Relaxed structures: Fm-3m Li2Te(110) on I-42d CuInSe2(110)

3 cells of Li2Te(110) on 2 of CuInSe2(110), with [1-1-2] along [1-10]; the film is strained by +3.4% and +3.0% in the plane and −1.4% along its normal. The learned potential PET-MAD placed the film on the substrate, for up to three pairs of terminations. DFT then relaxed up to 6 Å on each side of the interface, with the rest of the substrate held and the rest of the film rigid, and the same atoms of each slab alone.

The strained slab of Fm-3m Li2Te(110) alone (48 Li and 24 Te atoms), relaxed in r2SCAN+rVV10:
72
Lattice="4.7131 6.689 0 -9.4933 6.689 0 0 0 28.8" pbc="T T F"
Te -1.314 3.693 6.55
Te -6.072 10.382 6.55
Te -1.336 10.382 6.55
Li 1.057 2.269 6.724
Li -3.686 5.114 6.729
Li 1.05 5.114 6.729
Li -3.701 8.958 6.724
Li 1.034 8.958 6.724
Li -3.708 11.803 6.729
Te -8.436 7.038 8.726
Te -3.7 7.038 8.726
Te 1.035 7.038 8.726
Li -1.315 2.018 8.755
Li -6.061 5.37 8.754
Li -1.325 5.37 8.754
Li 3.41 5.37 8.754
Li -6.073 8.707 8.755
Li -1.337 8.707 8.755
Li 1.049 2.031 11.009
Te -1.324 3.693 11.01
Li -3.698 5.354 11.011
Li 1.038 5.354 11.011
Li -3.709 8.72 11.009
Li 1.026 8.72 11.009
Te -6.082 10.382 11.01
Te -1.347 10.382 11.01
Li -3.72 12.043 11.011
Li -1.319 2.009 13.271
Li -6.066 5.376 13.27
Li -1.33 5.376 13.27
Li 3.405 5.376 13.27
Te -8.439 7.037 13.27
Te -3.703 7.037 13.27
Te 1.032 7.037 13.27
Li -6.077 8.698 13.271
Li -1.341 8.698 13.271
Li 1.049 2.031 15.53
Te -1.324 3.693 15.53
Li -3.698 5.354 15.531
Li 1.038 5.354 15.531
Li -3.709 8.72 15.53
Li 1.026 8.72 15.53
Te -6.082 10.382 15.53
Te -1.347 10.382 15.53
Li -3.72 12.043 15.531
Li -1.319 2.009 17.791
Li -6.066 5.376 17.79
Li -1.33 5.376 17.79
Li 3.405 5.376 17.79
Te -8.439 7.037 17.79
Te -3.703 7.037 17.79
Te 1.032 7.037 17.79
Li -6.077 8.698 17.791
Li -1.341 8.698 17.791
Li 1.049 2.02 20.047
Li -3.7 5.36 20.045
Li 1.035 5.36 20.045
Li -3.709 8.709 20.047
Li 1.026 8.709 20.047
Li -3.723 12.049 20.045
Te -1.327 3.692 20.074
Te -6.085 10.381 20.074
Te -1.349 10.381 20.074
Li -1.319 1.768 22.073
Li -6.071 5.611 22.074
Li -1.335 5.611 22.074
Li 3.4 5.611 22.074
Li -6.077 8.457 22.073
Li -1.341 8.457 22.073
Te -8.443 7.036 22.25
Te -3.707 7.036 22.25
Te 1.028 7.036 22.25
